Relaxed structures: Fm-3m SrO(100) on Pnma Sr3GeO(010)

4 cells of SrO(100) on 1 of Sr3GeO(010), with [01-1] along [100]; the film is strained by −2.1% and −2.3% in the plane and +1.4% along its normal. The learned potential PET-MAD placed the film on the substrate, for up to three pairs of terminations. DFT then relaxed up to 6 Å on each side of the interface, with the rest of the substrate held and the rest of the film rigid, and the same atoms of each slab alone.

The interface (10 Ge, 38 O and 58 Sr atoms), relaxed in r2SCAN+rVV10:
106
Lattice="7.1166 0 0 0 7.1282 0 0 0 56" pbc="T T F"
O 3.639 3.915 6.615
Sr 5.51 5 6.814
Sr 2.041 5.384 6.857
Sr 3.467 2.792 8.643
Sr 7.018 0.613 8.919
Ge 3.856 6.902 8.929
Ge 0.242 3.669 8.97
Sr 5.536 5.107 11.065
Sr 2.006 5.509 11.051
O 0.027 0.052 11.387
O 3.579 3.509 11.459
Sr 5.129 1.579 11.744
Sr 1.606 1.997 11.749
Ge 3.441 0.027 13.943
Ge 6.999 3.537 13.943
Sr 3.603 3.969 13.943
Sr 0.045 6.723 13.943
Sr 5.167 1.61 16.166
Sr 1.608 1.954 16.166
O 0 0 16.46
O 3.558 3.564 16.46
Sr 5.508 5.174 16.755
Sr 1.95 5.518 16.755
Sr 7.072 0.405 18.977
Sr 3.513 3.159 18.977
Ge 0.117 3.591 18.977
Ge 3.675 7.101 18.977
Sr 5.508 5.174 21.2
Sr 1.95 5.518 21.2
O 0 0 21.494
O 3.558 3.564 21.494
Sr 5.167 1.61 21.789
Sr 1.608 1.954 21.789
Ge 3.441 0.027 24.012
Ge 6.999 3.537 24.012
Sr 3.603 3.969 24.012
Sr 0.045 6.723 24.012
Sr 5.159 1.61 26.177
Sr 1.632 1.967 26.175
O 3.571 3.522 26.487
O 0.013 0.051 26.556
Sr 5.491 5.152 26.857
Sr 1.965 5.48 26.875
Sr 7.071 0.62 28.984
Ge 0.181 3.674 28.972
Ge 3.768 6.919 29.004
Sr 3.522 2.83 29.195
Sr 5.441 5.114 31.061
Sr 1.978 5.286 31.072
O 3.645 3.794 31.311
O 5.551 5.337 33.583
O 1.899 5.363 33.604
Sr 3.734 0.055 33.731
Sr 3.711 3.449 33.667
Sr 0.175 3.444 33.763
Sr 0.161 0.029 33.867
O 1.932 1.726 33.974
O 5.519 1.745 33.971
O 0.171 3.556 36.319
Sr 1.958 5.312 36.332
Sr 5.495 5.306 36.333
O 3.731 7.076 36.314
Sr 1.962 1.761 36.405
Sr 5.492 1.766 36.403
O 3.724 3.564 36.395
O 0.165 7.079 36.361
O 1.948 1.754 38.967
O 5.506 1.754 38.967
Sr 0.169 3.536 38.967
Sr 3.727 3.536 38.967
O 1.948 5.318 38.967
O 5.506 5.318 38.967
Sr 0.169 7.1 38.967
Sr 3.727 7.1 38.967
Sr 1.948 1.754 41.577
Sr 5.506 1.754 41.577
O 0.169 3.536 41.577
O 3.727 3.536 41.577
Sr 1.948 5.318 41.577
Sr 5.506 5.318 41.577
O 0.169 7.1 41.577
O 3.727 7.1 41.577
O 1.948 1.754 44.187
O 5.506 1.754 44.187
Sr 0.169 3.536 44.187
Sr 3.727 3.536 44.187
O 1.948 5.318 44.187
O 5.506 5.318 44.187
Sr 0.169 7.1 44.187
Sr 3.727 7.1 44.187
Sr 1.948 1.755 46.797
Sr 5.506 1.755 46.797
O 0.168 3.538 46.791
O 3.727 3.538 46.791
Sr 1.948 5.319 46.797
Sr 5.506 5.319 46.797
O 0.168 7.102 46.791
O 3.727 7.102 46.791
O 1.947 1.751 49.303
O 5.506 1.751 49.303
O 1.947 5.315 49.303
O 5.506 5.315 49.303
Sr 0.169 3.536 49.387
Sr 3.727 3.536 49.387
Sr 0.169 7.1 49.387
Sr 3.727 7.1 49.387

The strained slab of Fm-3m SrO(100) alone (28 O and 28 Sr atoms), relaxed in r2SCAN+rVV10:
56
Lattice="7.1166 0 0 0 7.1282 0 0 0 28.8" pbc="T T F"
Sr 0.178 3.537 6.612
Sr 3.736 3.537 6.612
Sr 0.178 7.101 6.612
Sr 3.736 7.101 6.612
O 1.957 1.754 6.677
O 5.515 1.754 6.677
O 1.957 5.318 6.677
O 5.515 5.318 6.677
Sr 1.957 1.755 9.192
Sr 5.515 1.755 9.192
O 0.178 3.537 9.165
O 3.736 3.537 9.165
Sr 1.957 5.319 9.192
Sr 5.515 5.319 9.192
O 0.178 7.101 9.165
O 3.736 7.101 9.165
O 1.957 1.755 11.79
O 5.516 1.755 11.79
Sr 0.178 3.537 11.79
Sr 3.736 3.537 11.79
O 1.957 5.319 11.79
O 5.516 5.319 11.79
Sr 0.178 7.101 11.79
Sr 3.736 7.101 11.79
Sr 1.957 1.755 14.4
Sr 5.516 1.755 14.4
O 0.178 3.537 14.4
O 3.736 3.537 14.4
Sr 1.957 5.319 14.4
Sr 5.516 5.319 14.4
O 0.178 7.101 14.4
O 3.736 7.101 14.4
O 1.957 1.755 17.01
O 5.516 1.755 17.01
Sr 0.178 3.537 17.01
Sr 3.736 3.537 17.01
O 1.957 5.319 17.01
O 5.516 5.319 17.01
Sr 0.178 7.101 17.01
Sr 3.736 7.101 17.01
Sr 1.957 1.756 19.62
Sr 5.516 1.756 19.62
O 0.178 3.539 19.614
O 3.736 3.539 19.614
Sr 1.957 5.32 19.62
Sr 5.516 5.32 19.62
O 0.178 7.103 19.614
O 3.736 7.103 19.614
O 1.957 1.752 22.125
O 5.515 1.752 22.125
O 1.957 5.316 22.125
O 5.515 5.316 22.125
Sr 0.178 3.537 22.209
Sr 3.737 3.537 22.209
Sr 0.178 7.101 22.209
Sr 3.737 7.101 22.209
